Relaxed structures: amorphous SiO2/HfO2 with an oxide layer of 50% B and 50% Be

Each slab has the added oxide between SiO2 below and HfO2 above. Learned potentials melted, quenched and relaxed it. DFT then relaxed only its middle, for up to 12 steps.

A slab (B4Be4Hf24O106Si24), relaxed in r2SCAN:
162
Lattice="10.5 0 0 0 10.5 0 0 0 28" pbc="T T F"
O 8.038 7.598 5.189
O 9.515 9.741 5.211
O 1.297 8.131 5.274
O 1.598 0.231 5.439
O 1.614 5.299 5.392
O 8.597 4.931 5.574
O 2.584 2.646 5.688
O 6.602 9.758 5.668
Si 8.099 9.102 5.819
Si 0.568 9.525 5.772
O 4.185 0.449 6.149
Si 1.216 6.733 6.115
O 0.085 3.268 6.186
Si 1.607 3.85 6.196
Si 8.619 6.443 6.153
Si 2.69 1.112 6.271
Si 9.147 3.828 6.65
O 10.165 6.702 6.554
O 7.977 2.748 6.816
Si 5.559 10.349 6.807
O 8.351 9.051 7.43
O 0.426 9.484 7.398
O 7.773 6.522 7.525
O 2.138 6.81 7.45
O 6.371 1.012 7.555
O 2.039 4.202 7.715
O 2.243 1.185 7.841
O 9.152 0.88 8.016
Si 7.746 1.691 8.011
O 5.19 9.317 8.039
O 9.245 4.48 8.158
Si 9.56 9.828 8.186
Si 2.451 5.575 8.463
Si 8.066 5.465 8.706
O 4.051 5.562 8.708
O 6.657 4.666 8.785
Si 2.532 1.067 9.44
Si 4.946 9.697 9.572
O 4.052 0.519 9.655
O 7.622 1.597 9.7
Si 5.273 5.056 9.659
O 1.636 5.695 9.815
O 9.099 9.701 9.767
O 8.718 6.152 10.021
O 2.625 2.531 10.137
O 1.409 0.207 10.186
O 6.398 9.833 10.247
O 4.133 8.503 10.264
Si 7.812 0.088 10.367
O 4.816 3.802 10.565
O 5.462 6.283 10.732
Si 3.496 3.187 11.315
Si 1.844 5.706 11.41
Si 4.416 7.378 11.357
Si 9.266 6.327 11.54
Be 0.901 0.502 11.564
O 2.946 6.834 11.788
O 0.327 5.997 11.903
O 2.534 4.343 11.965
O 9.033 7.88 11.97
O 8.108 10.476 11.976
O 1.089 1.785 12.383
O 8.335 5.283 12.377
O 4.107 2.221 12.479
O 5.131 8.059 12.646
Si 9.11 9.344 12.617
O 0.043 10.094 12.614
B 4.989 2.109 13.51
O 5.808 1.028 13.723
Si 7.897 5.472 13.918
Hf 0.31 1.31 14.012
O 6.545 6.323 14.065
Si 5.401 7.459 14.116
O 8.625 9.222 14.195
O 5.073 3.182 14.441
O 7.52 3.991 14.527
O 9.084 6.359 14.556
O 4.095 6.618 14.588
O 8.773 1.416 14.829
O 1.465 0.144 15.002
Hf 7.045 0.072 14.995
O 10.416 3.056 15.135
O 5.907 8.676 15.124
B 9.196 2.587 15.539
Si 6.398 3.236 15.48
Hf 9.317 7.823 15.835
Hf 3.99 5.201 15.923
B 1.639 9.717 15.962
O 6.436 1.731 16.161
O 0.746 8.659 16.193
O 8.503 3.076 16.62
O 2.719 3.636 16.627
O 5.781 4.247 16.581
O 7.984 9.65 16.689
O 2.415 6.111 16.82
O 7.722 7.028 16.849
O 2.749 9.825 16.763
O 10.163 6.234 16.899
Hf 0.817 4.623 17.235
O 5.023 6.507 17.189
Hf 6.121 8.304 17.345
O 5.497 10.205 17.37
O 0.223 0.003 17.747
Be 5.996 1.181 17.74
O 0.337 2.594 17.724
Be 0.706 8.825 17.907
Be 5.827 5.02 18.005
B 0.526 1.278 18.376
O 4.559 1.624 18.422
O 9.762 8.281 18.381
Hf 3.266 3.115 18.522
Hf 8.732 6.433 18.515
Hf 3.305 6.698 18.546
Hf 3.616 10.175 18.451
Hf 8.867 2.934 18.597
Hf 8.783 10.088 18.573
O 4.415 4.745 18.69
O 4.503 8.354 18.731
O 7.298 1.305 18.758
O 9.787 4.712 18.765
O 1.915 1.293 18.938
O 7.145 4.982 18.866
O 1.898 8.309 18.887
O 1.881 4.818 18.973
O 7.275 8.399 19.012
O 9.852 1.31 19.33
O 3.099 3.089 20.626
O 8.351 3.089 20.63
O 3.102 6.589 20.622
O 8.353 6.588 20.628
O 3.102 10.089 20.624
O 8.352 10.089 20.628
O 0.572 3.09 20.82
O 5.822 3.087 20.82
O 0.573 6.59 20.819
O 5.826 6.588 20.819
O 0.573 10.089 20.816
O 5.824 10.089 20.82
Hf 1.688 1.34 21.107
Hf 6.939 1.339 21.112
Hf 1.687 4.841 21.106
Hf 6.938 4.837 21.11
Hf 1.689 8.339 21.105
Hf 6.94 8.339 21.11
Hf 4.351 3.087 22.21
Hf 9.602 3.088 22.214
Hf 4.352 6.588 22.207
Hf 9.603 6.589 22.212
Hf 4.352 10.087 22.21
Hf 9.604 10.088 22.211
O 0.25 1.337 22.634
O 3.056 1.341 22.582
O 5.498 1.338 22.637
O 8.308 1.341 22.587
O 0.249 4.839 22.635
O 3.055 4.843 22.581
O 5.497 4.837 22.632
O 8.306 4.84 22.586
O 0.25 8.339 22.632
O 3.057 8.342 22.579
O 5.499 8.337 22.632
O 8.307 8.341 22.585

A slab (B4Be4Hf24O106Si24), relaxed in r2SCAN:
162
Lattice="10.5 0 0 0 10.5 0 0 0 28" pbc="T T F"
O 3.55 8.438 5.202
O 6.117 7.909 5.263
O 8.722 7.001 5.434
O 0.806 8.001 5.396
O 2.307 5.9 5.643
Si 2.321 7.546 5.824
O 5.354 0.035 5.861
O 6.654 5.325 5.904
Si 4.986 8.916 5.888
Si 7.18 6.887 5.994
O 6.625 2.439 6.265
Si 10.06 7.42 6.3
O 7.717 10.283 6.729
Si 6.469 0.862 6.786
O 0.992 3.598 6.837
Si 6.401 3.985 6.846
Si 1.484 5.181 6.891
O 0.138 6.085 7.061
O 4.889 4.062 7.416
O 2.421 7.739 7.439
O 9.618 8.591 7.352
O 7.299 7.582 7.479
O 4.834 8.659 7.495
Si 8.091 9.01 7.717
O 7.447 4.266 8.046
O 2.571 5.163 8.117
Si 1.266 2.675 8.171
O 0.709 1.144 8.284
Si 3.432 8.661 8.289
O 2.777 10.134 8.281
O 6.251 1.048 8.41
O 2.889 2.609 8.363
Si 3.678 4.028 8.483
Si 1.559 0.143 9.242
O 7.768 9.438 9.207
O 0.78 3.331 9.613
Si 7.626 4.719 9.62
Si 6.913 0.226 9.674
O 3.658 8.121 9.771
O 8.787 5.804 9.936
O 0.793 9.402 9.935
O 3.967 4.258 10.015
O 6.24 5.253 10.277
O 1.875 1.089 10.534
O 8.084 3.461 10.499
O 5.642 10.261 10.512
O 8.03 0.968 10.565
Si 1.109 2.463 10.964
Si 4.874 5.032 11.1
O 9.926 7.694 11.28
Si 8.548 2.244 11.397
Si 3.543 7.856 11.355
Si 0.623 8.728 11.414
Si 9.174 6.289 11.459
O 4.207 6.407 11.615
O 10.162 2.209 11.671
O 1.983 7.916 11.79
O 4.293 1.291 12.039
O 2.188 3.088 12.035
Si 5.117 10.383 12.035
O 7.783 6.48 12.242
O 4.266 9.017 12.233
O 4.79 3.925 12.299
O 10.125 5.263 12.3
Si 3.73 2.716 12.524
O 0.272 9.801 12.588
O 7.793 2.253 12.83
O 6.432 10.441 12.968
B 7.508 6.983 13.515
Be 0.123 4.801 13.56
Si 7.365 0.99 13.77
O 6.243 6.962 13.919
O 8.766 0.246 14.133
O 3.542 2.561 14.135
Si 10.334 10.349 14.053
O 8.562 7.438 14.253
O 0.786 1.094 14.489
Be 4.981 7.216 14.621
O 4.125 10.498 14.615
O 3.721 6.304 14.798
O 0.668 4.363 14.877
O 6.477 1.52 15.027
Be 4.16 1.431 15.101
O 0.04 9.093 15.135
Be 9.627 7.751 15.162
Hf 1.807 2.567 15.279
B 3.982 5.163 15.434
B 4.002 9.508 15.492
O 5.248 4.681 15.565
O 4.982 8.509 15.616
O 2.945 4.439 16.177
O 3.359 1.781 16.433
O 10.153 6.953 16.424
O 2.942 9.493 16.417
Hf 1.024 5.307 16.824
O 7.716 3.491 16.857
O 2.11 6.977 16.944
Hf 6.73 1.636 17.018
O 9.522 1.772 17.003
O 7.2 6.875 16.996
Hf 1.02 8.733 16.985
O 7.777 10.257 16.963
O 1.151 2.892 17.21
Hf 6.332 4.914 17.183
Hf 6.336 8.816 17.274
O 5.311 0.199 17.521
O 0.791 0.28 17.471
B 0.326 1.683 17.655
O 5.376 2.994 17.802
Hf 3.436 3.364 18.109
O 10.034 5.098 18.155
O 4.703 5.418 18.219
Hf 8.784 6.882 18.308
O 10.006 8.632 18.331
Hf 3.463 10.396 18.273
Hf 9.191 0.047 18.44
Hf 9.024 3.333 18.445
O 4.753 8.439 18.431
Hf 3.462 6.918 18.47
O 2.208 5.075 18.724
O 2.225 8.74 18.833
O 2.774 1.649 18.937
O 7.686 1.631 18.879
O 7.627 5.123 18.895
O 7.561 8.569 18.901
O 10.399 1.795 19.053
O 3.509 3.404 20.512
O 8.758 3.402 20.51
O 3.51 6.893 20.511
O 8.758 6.899 20.51
O 3.512 10.394 20.506
O 8.764 10.396 20.51
O 0.979 3.397 20.701
O 6.229 3.399 20.704
O 0.98 6.896 20.701
O 6.23 6.897 20.707
O 0.984 10.397 20.709
O 6.235 10.395 20.699
Hf 2.096 1.649 20.991
Hf 7.347 1.649 20.987
Hf 2.099 5.148 20.993
Hf 7.348 5.148 20.993
Hf 2.099 8.646 20.988
Hf 7.351 8.646 20.992
Hf 4.761 3.397 22.097
Hf 10.01 3.397 22.095
Hf 4.761 6.895 22.098
Hf 10.012 6.896 22.096
Hf 4.764 10.394 22.09
Hf 10.011 10.396 22.098
O 0.655 1.649 22.52
O 3.464 1.649 22.462
O 5.906 1.644 22.512
O 8.712 1.651 22.463
O 0.659 5.144 22.518
O 5.91 5.144 22.522
O 3.466 5.154 22.471
O 8.716 5.154 22.468
O 0.661 8.644 22.518
O 3.468 8.647 22.461
O 5.911 8.649 22.519
O 8.718 8.649 22.468

A slab (B4Be4Hf24O106Si24), relaxed in r2SCAN:
162
Lattice="10.5 0 0 0 10.5 0 0 0 28" pbc="T T F"
O 10.174 3.996 5.294
O 0.719 6.55 5.362
O 10.313 9.225 5.455
O 7.575 3.194 5.596
O 9.475 1.37 5.685
O 2.319 4.42 5.672
O 6.128 1.006 5.772
O 4.923 3.544 5.947
Si 0.816 5 5.926
Si 9.132 2.937 6.002
Si 0.765 8.012 6.065
O 2.261 8.677 6.126
O 4.152 6.164 6.215
Si 10.264 0.127 6.339
Si 6.217 2.586 6.273
O 5.412 8.695 6.349
Si 3.755 4.588 6.445
O 3.888 0.28 6.525
O 1.303 0.606 6.555
Si 5.433 10.312 6.666
Si 2.505 10.096 6.928
Si 4.936 7.294 7.091
O 0.504 5.069 7.524
O 6.242 6.45 7.538
O 9.269 3.171 7.607
O 0.287 7.834 7.61
O 9.679 10.195 7.802
O 6.409 2.52 7.898
O 3.454 4.271 8.009
O 8.171 8.088 7.959
O 6.099 10.469 8.149
Si 9.75 4.507 8.392
O 4.032 7.667 8.395
Si 9.619 8.668 8.36
O 8.523 5.543 8.518
Si 7.463 6.754 8.531
O 2.544 9.824 8.52
Si 6.594 1.3 8.959
Si 3.132 8.596 9.393
O 8.095 1.231 9.496
O 1.903 2.804 9.512
Si 3.069 3.928 9.544
O 10.184 4.145 9.897
O 9.816 8.71 9.918
O 6.875 6.997 10.039
O 5.67 1.421 10.241
O 2.485 5.262 10.189
O 2.078 7.718 10.212
Si 0.67 3.03 10.535
O 3.933 9.355 10.564
O 10.39 1.643 10.667
O 4.121 3.348 10.669
Si 8.833 1.345 10.93
Si 2.019 6.427 11.196
O 6.371 9.369 11.253
Si 5.006 2.245 11.441
Si 6.924 7.815 11.431
Si 9.53 9.034 11.46
Si 4.888 9.836 11.711
O 8.79 10.446 11.696
O 8.175 2.496 11.826
O 0.601 6.241 11.906
O 1.22 3.508 11.982
O 8.451 7.893 11.955
O 4.457 0.861 12.242
O 0.31 8.842 12.327
O 5.965 2.973 12.498
O 3.094 6.471 12.452
O 5.968 7.254 12.611
B 7.322 2.94 12.808
O 4.69 9.177 13.248
Si 1.62 3.232 13.507
Hf 0.053 7.211 13.57
B 5.792 8.219 13.608
O 2.12 1.762 13.777
O 7.772 3.336 14
Si 2.989 5.987 13.999
Be 4.283 0.059 14.096
O 2.867 4.277 14.088
O 9.147 5.995 14.178
O 1.205 8.802 14.54
O 0.441 3.602 14.589
O 6.634 8.521 14.552
O 1.512 6.218 14.665
O 9.416 8.998 14.692
B 0.131 9.611 14.784
O 5.418 0.693 14.861
O 4.087 6.754 14.908
Be 1.915 1.086 15.141
Be 7.851 9.254 15.139
O 7.801 0.479 15.19
Hf 8.949 4.411 15.198
O 3.147 10.453 15.253
O 0.356 0.345 15.376
B 6.606 1.063 15.41
Be 2.397 9.126 15.386
Hf 1.733 4.253 16.202
O 6.269 1.83 16.535
O 2.15 2.145 16.467
O 7.671 5.078 16.509
O 10.451 5.03 16.71
O 2.464 8.42 16.71
O 8.001 9.173 16.822
Hf 9.268 0.313 16.859
Hf 4.649 0.438 17.011
O 8.903 2.206 17.027
O 3.131 5.326 16.989
Hf 4.037 7.1 16.986
O 5.103 9.081 17.003
O 0.56 0.007 18.044
O 5.781 6.954 18.01
Hf 1.601 1.682 18.346
Hf 7.246 2.138 18.327
Hf 7.093 5.453 18.306
Hf 6.826 8.833 18.336
O 1.38 3.717 18.39
O 5.971 0.399 18.533
Hf 1.576 8.642 18.473
O 3.205 0.543 18.608
O 6.119 3.744 18.592
O 0.387 7.176 18.572
Hf 0.073 5.227 18.674
O 8.492 0.358 18.825
O 8.817 4.143 18.918
O 8.163 7.264 18.909
O 3.207 7.511 18.893
O 1.96 2.094 20.485
O 7.211 2.096 20.489
O 1.952 5.58 20.488
O 7.202 5.58 20.489
O 1.959 9.084 20.487
O 7.211 9.084 20.488
O 4.485 2.089 20.682
O 9.735 2.086 20.679
O 4.478 5.588 20.689
O 9.728 5.582 20.684
O 4.481 9.085 20.683
O 9.735 9.081 20.676
Hf 3.37 0.338 20.971
Hf 8.621 0.333 20.97
Hf 3.364 3.837 20.974
Hf 8.611 3.833 20.975
Hf 3.364 7.335 20.975
Hf 8.616 7.331 20.972
Hf 0.702 2.085 22.067
Hf 5.953 2.088 22.072
Hf 0.697 5.58 22.071
Hf 5.948 5.586 22.075
Hf 0.701 9.081 22.067
Hf 5.951 9.085 22.069
O 1.992 0.337 22.436
O 7.244 0.338 22.436
O 1.988 3.834 22.445
O 1.989 7.333 22.442
O 7.241 7.333 22.44
O 4.804 0.337 22.497
O 10.054 0.331 22.494
O 4.797 3.837 22.504
O 7.238 3.837 22.45
O 10.047 3.832 22.501
O 4.8 7.34 22.505
O 10.05 7.334 22.5

A slab (B4Be4Hf24O106Si24), relaxed in r2SCAN:
162
Lattice="10.5 0 0 0 10.5 0 0 0 28" pbc="T T F"
O 3.506 0.895 5.148
O 6.03 0.002 5.275
O 0.724 1.404 5.299
O 8.492 1.073 5.376
O 3.828 8.836 5.587
Si 4.524 10.298 5.811
Si 2.151 1.126 6.031
O 1.508 7.546 6.149
Si 7.138 0.727 6.221
Si 9.848 1.529 6.156
O 7.426 4.479 6.205
O 4.62 3.964 6.261
O 1.972 4.996 6.357
O 9.909 5.659 6.439
O 9.697 3.078 6.562
Si 2.565 8.672 6.632
O 6.497 2.115 6.792
Si 0.924 6.165 6.823
O 1.912 10.171 6.753
O 2.488 2.455 6.927
Si 6.124 3.7 6.863
Si 3.104 3.962 6.928
Si 8.919 4.444 6.91
O 4.598 0.019 7.449
O 7.571 10.186 7.405
O 9.974 0.565 7.469
O 3.237 8.404 8.106
Si 8.942 10.105 8.287
O 6.092 4.233 8.407
O 3.309 4.565 8.393
O 0.801 6.593 8.392
O 8.658 4.427 8.529
O 9.435 8.549 8.521
Si 4.135 9.627 8.734
Si 0.092 7.661 9.357
Si 7.306 4.558 9.453
O 5.327 9.072 9.633
O 8.787 0.375 9.704
O 3.165 10.416 9.785
O 1.105 8.768 9.902
Si 3.248 4.328 9.984
O 7.44 5.997 10.218
O 4.168 2.972 10.321
O 0.815 0.847 10.363
O 1.653 4.375 10.426
O 6.04 0.882 10.545
O 6.905 3.368 10.493
O 10.322 6.582 10.564
Si 1.782 10.074 10.556
Si 5.627 2.435 10.838
O 3.921 5.541 10.848
Si 9.773 0.961 10.871
Si 6.068 9.753 10.905
O 7.342 8.69 10.959
O 9.446 2.49 11.251
Si 0.723 5.431 11.324
Si 7.387 7.104 11.428
O 2.008 9.742 12.135
O 9.596 0.088 12.184
O 6.052 6.709 12.234
O 10.237 4.646 12.319
O 1.815 6.186 12.262
Si 3.373 5.807 12.375
O 5.457 9.686 12.398
O 5.525 2.58 12.507
O 8.593 7.073 12.511
Si 9.383 3.316 12.665
O 7.87 3.603 13.095
O 0.292 8.372 13.149
O 3.607 4.4 13.152
B 1.291 9.291 13.203
Be 8.635 0.165 13.292
Be 6.984 2.42 13.301
O 4.03 6.955 13.297
B 5.386 7.173 13.339
O 3.15 1.824 13.444
Si 4.243 2.985 13.504
O 7.359 0.965 13.619
Si 9.31 7.961 13.636
O 10.024 2.474 13.929
O 8.439 9.308 14.063
Hf 6.261 9.768 14.198
O 5.976 7.8 14.378
O 1.675 9.773 14.458
O 4.978 2.978 14.943
Hf 2.979 0.741 15.091
O 9.347 7.215 15.077
O 4.836 0.072 15.21
O 9.006 4.534 15.776
O 1.457 1.99 15.874
O 7.526 2.735 15.928
Hf 9.898 2.687 15.878
Be 1.479 9.082 15.946
B 7.787 4.079 16.004
O 1.74 7.577 16.108
O 6.77 4.802 16.677
Hf 9 8.202 16.686
O 7.322 9.293 16.745
O 2.579 9.98 16.741
Hf 5.552 2.98 16.845
O 0.057 9.388 16.757
O 3.87 1.701 17.14
O 0.524 4.024 17.061
O 3.774 4.321 17.056
B 2.37 7.29 17.21
Hf 2.241 2.967 17.448
O 9.585 1.387 17.471
O 3.746 7.458 17.509
O 6.337 1.565 18.037
O 9.005 6.644 18.017
Be 5.051 8.01 18.107
O 1.832 6.507 18.235
Hf 0.207 0.081 18.427
Hf 3.384 0.082 18.413
Hf 7.15 10.403 18.39
Hf 0.12 5.307 18.486
Hf 7.275 5.444 18.545
Hf 3.859 5.584 18.556
O 5.746 6.763 18.621
O 1.83 1.423 18.707
O 5.301 9.421 18.782
O 5.529 4.182 18.936
O 8.912 4.255 19.013
O 8.968 9.512 18.956
O 2.027 4.22 19.078
O 1.906 9.364 19.069
O 0.2 0.086 20.631
O 3.696 0.084 20.635
O 7.199 0.085 20.637
O 0.202 5.335 20.628
O 3.687 5.336 20.628
O 7.191 5.335 20.623
O 0.201 2.809 20.83
O 3.699 2.808 20.828
O 7.203 2.81 20.825
O 0.195 8.06 20.823
O 3.694 8.059 20.829
O 7.196 8.059 20.82
Hf 1.949 3.926 21.116
Hf 5.449 3.925 21.109
Hf 8.952 3.923 21.112
Hf 1.945 9.177 21.116
Hf 5.446 9.176 21.119
Hf 8.947 9.177 21.115
Hf 0.201 1.337 22.219
Hf 3.7 1.339 22.219
Hf 7.201 1.342 22.219
Hf 0.195 6.59 22.213
Hf 3.692 6.587 22.213
Hf 7.194 6.589 22.208
O 1.947 0.045 22.591
O 5.449 0.046 22.592
O 8.954 0.046 22.589
O 1.952 2.488 22.646
O 5.452 2.489 22.639
O 8.95 2.489 22.646
O 1.946 5.297 22.59
O 5.442 5.296 22.578
O 8.945 5.298 22.579
O 1.941 7.739 22.643
O 5.447 7.736 22.641
O 8.942 7.739 22.64

A slab (B4Be4Hf24O106Si24), relaxed in r2SCAN:
162
Lattice="10.5 0 0 0 10.5 0 0 0 28" pbc="T T F"
O 4.682 3.587 5.211
O 3.889 1.062 5.295
O 7.399 4.626 5.323
O 5.248 6.187 5.288
O 4.439 8.883 5.385
O 2.062 2.992 5.647
O 0.279 1.008 5.727
Si 5.783 4.693 5.706
Si 3.622 2.554 5.934
O 9.86 3.636 5.899
O 8.658 9.953 5.983
O 9.553 6.292 6.057
Si 5.192 7.603 6.083
Si 4.602 10.347 6.092
Si 0.587 2.57 6.219
Si 8.778 4.847 6.223
O 6.201 0.14 6.26
O 6.732 8.081 6.36
O 0.325 8.695 6.494
Si 10.162 10.208 6.525
Si 7.301 9.563 6.762
Si 10.303 7.266 7.148
O 5.727 4.439 7.298
O 4.367 7.405 7.453
O 3.867 2.398 7.553
O 4.069 10.345 7.637
O 0.714 2.523 7.835
O 8.222 4.952 7.77
O 1.017 6.368 7.764
O 10.142 0.188 8.079
O 9.318 7.638 8.392
O 7.586 9.566 8.365
Si 6.739 4.906 8.456
Si 4.22 1.172 8.579
Si 10.347 1.604 8.846
O 8.824 2.128 8.948
Si 4.479 6.776 8.926
O 5.942 6.106 9.116
O 3.156 5.909 9.261
Si 1.578 6.305 9.281
O 5.557 1.35 9.441
Si 8.497 8.638 9.374
O 6.854 3.797 9.619
O 3.054 1.098 9.71
O 1.397 7.794 9.868
O 4.68 8.018 9.972
Si 8.032 2.847 10.152
O 0.754 5.213 10.153
O 0.564 1.619 10.286
O 7.4 7.985 10.348
O 9.678 9.235 10.359
Si 1.951 1.01 10.867
O 9.127 3.732 10.892
Si 0.641 8.757 10.918
Si 5.965 1.041 11
Si 5.933 8.363 10.977
O 7.417 1.742 11.161
O 1.632 9.979 11.239
O 5.956 9.972 11.207
Si 10.165 4.854 11.286
O 9.279 6.145 11.734
O 2.432 1.744 12.239
O 5.027 1.699 12.153
O 0.508 7.941 12.304
O 5.69 7.687 12.371
O 0.424 4.249 12.601
Si 9.687 7.216 12.893
Si 3.772 1.669 13.168
Be 5.5 6.812 13.533
O 8.632 8.209 13.493
O 5.99 5.433 13.867
O 3.708 0.184 13.971
Si 10.361 4.521 14.083
O 10.194 6.192 14.122
O 3.896 2.833 14.298
O 9.013 3.722 14.428
O 0.171 9.815 14.386
O 6.851 9.917 14.418
O 4.479 7.533 14.622
Hf 8.75 9.655 14.93
B 8.244 2.698 14.953
B 3.349 6.755 15.015
Hf 5.061 9.562 15.011
O 2.106 7.354 15.055
O 8.684 1.432 15.15
Hf 5.338 4.344 15.243
O 1.006 4.51 15.212
Hf 1.915 9.942 15.177
O 3.51 5.419 15.278
Be 0.868 6.404 15.351
O 1.648 1.441 15.495
O 6.98 2.965 15.503
Hf 2.419 3.236 16.016
O 8.646 8.11 16.289
O 3.658 9.357 16.466
O 10.42 6.557 16.568
B 9.086 6.849 16.557
O 5.741 0.193 16.669
O 5.71 5.496 16.905
O 1.062 9.907 16.931
O 4.207 3.342 16.957
O 8.223 5.93 17.092
O 8.765 10.467 17.071
Hf 7.277 1.453 17.17
Hf 0.199 1.332 17.329
O 9.111 2.622 17.616
O 1.404 2.842 17.62
Be 6.768 6.461 17.707
O 1.834 7.037 18.038
O 6.678 8.056 18.136
Be 0.292 6.67 18.163
O 6.707 2.983 18.354
Hf 4.997 9.582 18.36
Hf 5.157 4.292 18.467
Hf 8.59 4.356 18.548
B 3.083 6.814 18.519
Hf 8.442 9.07 18.505
Hf 1.702 9.11 18.634
O 10.224 8.13 18.695
O 3.715 7.996 18.775
O 6.894 0.142 18.925
O 3.562 5.598 18.904
O 3.327 0.04 18.971
O 0.109 0.311 19.02
O 10.185 5.44 18.967
O 6.856 5.482 19.05
O 1.616 4.224 20.644
O 5.115 4.224 20.644
O 8.61 4.226 20.647
O 1.625 9.475 20.64
O 5.127 9.474 20.645
O 8.621 9.476 20.641
O 1.618 1.504 20.834
O 5.119 1.502 20.841
O 8.618 1.506 20.838
O 1.619 6.753 20.838
O 5.121 6.754 20.84
O 8.62 6.754 20.839
Hf 3.369 0.39 21.124
Hf 6.869 0.39 21.127
Hf 10.368 0.391 21.12
Hf 3.369 5.64 21.125
Hf 6.869 5.639 21.128
Hf 10.368 5.64 21.127
Hf 1.616 2.975 22.227
Hf 5.115 2.978 22.23
Hf 8.616 2.976 22.231
Hf 1.622 8.228 22.226
Hf 5.124 8.227 22.231
Hf 8.622 8.227 22.228
O 3.363 1.832 22.65
O 3.364 4.275 22.602
O 6.859 4.272 22.605
O 10.361 4.272 22.601
O 3.371 7.083 22.65
O 3.373 9.526 22.602
O 6.875 9.523 22.603
O 10.371 9.523 22.593
O 6.867 1.829 22.655
O 10.368 1.829 22.651
O 6.873 7.08 22.656
O 10.373 7.081 22.654

A slab (B4Be4Hf24O106Si24), relaxed in r2SCAN:
162
Lattice="10.5 0 0 0 10.5 0 0 0 28" pbc="T T F"
O 6.951 3.549 5.2
O 6.337 0.711 5.269
O 8.089 6.135 5.525
O 4.456 2.57 5.57
O 9.718 8.455 5.582
Si 6.037 2.273 5.711
O 1.895 8.942 5.734
O 7.079 8.586 5.752
O 0.237 0.528 5.876
Si 8.378 7.651 6.117
O 2.039 2.406 6.207
Si 7.242 4.876 6.172
Si 0.393 9.435 6.176
O 4.548 9.423 6.241
Si 6.135 9.835 6.191
O 3.613 6.975 6.261
O 5.799 5.492 6.566
Si 3.227 8.515 6.589
O 9.952 2.892 6.698
Si 0.662 1.818 6.783
Si 3.451 2.865 6.826
O 3.433 4.455 7.108
Si 4.321 5.8 7.132
O 6.229 2.314 7.309
O 8.01 4.345 7.516
O 8.595 7.397 7.705
O 6.647 10.227 7.688
O 0.296 9.447 7.789
Si 8.977 3.139 7.98
O 3.767 2.085 8.243
O 2.76 8.645 8.163
Si 6.831 1.205 8.309
O 0.946 1.65 8.393
O 8.358 1.677 8.411
O 4.397 6.359 8.628
Si 1.286 8.733 8.85
O 0.512 7.299 9.027
Si 9.349 7.275 9.136
O 9.856 3.506 9.29
O 6.057 1.621 9.644
Si 4.433 1.728 9.696
Si 0.534 2.473 9.716
O 4.042 0.172 9.945
O 8.692 8.531 9.935
O 8.982 6.012 10.082
O 1.809 3.315 10.199
Si 4.311 6.555 10.229
O 1.052 9.546 10.237
O 4.316 8.162 10.336
O 2.997 5.714 10.592
O 6.527 9.704 10.658
O 0.028 1.406 10.836
Si 4.899 9.59 10.771
O 4.172 2.66 10.978
Si 2.047 4.575 11.201
Si 7.847 8.95 11.237
O 5.47 6.152 11.322
Si 0.158 10.372 11.29
O 0.603 5.151 11.426
Si 9.668 5.848 11.567
O 9.043 9.956 11.905
O 10.033 7.334 12.131
O 7.227 7.87 12.305
O 4.56 9.755 12.335
O 2.439 7.944 12.407
Si 3.667 2.679 12.556
O 2.669 4.044 12.619
O 8.817 4.993 12.613
Si 6.058 6.775 12.723
O 0.754 10.162 12.777
O 2.797 1.403 12.854
Si 3.643 8.71 13.139
O 4.872 3.018 13.543
Be 9.738 10.078 13.47
O 4.787 7.544 13.598
Hf 0.825 7.664 13.592
Be 2.132 0.406 13.756
O 6.535 5.659 13.754
O 0.102 3.038 14.209
O 0.44 5.77 14.229
O 2.936 9.588 14.344
O 9.504 0.892 14.38
B 0.128 1.727 14.461
Hf 9.261 4.451 14.502
O 9.963 8.902 14.527
Hf 5.695 4.224 14.91
O 1.222 1.008 14.96
O 7.697 3.197 15.044
O 2.429 7.209 14.987
O 4.027 5.368 15.08
Be 4.061 6.958 15.11
Hf 2.069 4.985 15.225
Be 2.744 8.66 15.716
Hf 10.353 10.255 16.034
B 7.209 2.411 16.08
O 2.266 3.253 16.084
O 5.843 2.448 16.244
O 4.284 8.199 16.176
O 9.646 4.833 16.413
O 6.285 5.146 16.582
O 1.414 9.088 16.563
B 5.301 9.002 16.721
O 6.605 8.517 16.818
O 7.877 1.639 16.983
O 1.597 5.641 17.093
O 5.025 10.24 17.179
O 0.036 1.417 17.313
Hf 1.961 2.177 17.669
O 9.46 9.547 17.704
B 2.515 6.054 18.047
Hf 5.62 1.433 18.138
O 3.788 5.693 18.11
O 3.802 1.977 18.216
Hf 10.247 5.08 18.268
Hf 5.699 5.168 18.396
O 9.566 7.082 18.41
Hf 7.788 8.453 18.357
Hf 0.683 8.604 18.473
Hf 9.041 1.625 18.66
O 9.125 3.497 18.802
O 1.335 3.595 18.825
O 6.385 3.303 18.887
O 6.799 6.782 18.945
O 1.861 6.946 18.909
O 7.237 10.462 18.946
O 1.461 10.329 18.96
O 0.172 1.617 20.555
O 5.42 1.617 20.562
O 0.172 5.118 20.557
O 5.421 5.117 20.563
O 0.172 8.616 20.557
O 5.422 8.616 20.562
O 2.699 1.612 20.757
O 7.947 1.612 20.758
O 2.699 5.112 20.756
O 7.948 5.113 20.757
O 2.7 8.612 20.754
O 7.949 8.611 20.758
Hf 1.587 3.362 21.04
Hf 6.835 3.362 21.046
Hf 1.586 6.862 21.04
Hf 6.835 6.862 21.046
Hf 1.587 10.362 21.041
Hf 6.836 10.361 21.047
Hf 4.172 1.611 22.147
Hf 9.424 1.611 22.141
Hf 4.171 5.111 22.146
Hf 9.423 5.112 22.142
Hf 4.171 8.611 22.145
Hf 9.424 8.61 22.144
O 0.219 3.363 22.512
O 5.467 3.364 22.52
O 0.22 6.865 22.514
O 5.467 6.865 22.52
O 0.219 10.366 22.514
O 5.467 10.364 22.518
O 3.026 3.363 22.568
O 8.279 3.362 22.568
O 3.026 6.862 22.567
O 8.278 6.861 22.571
O 3.027 10.362 22.569
O 8.279 10.361 22.569
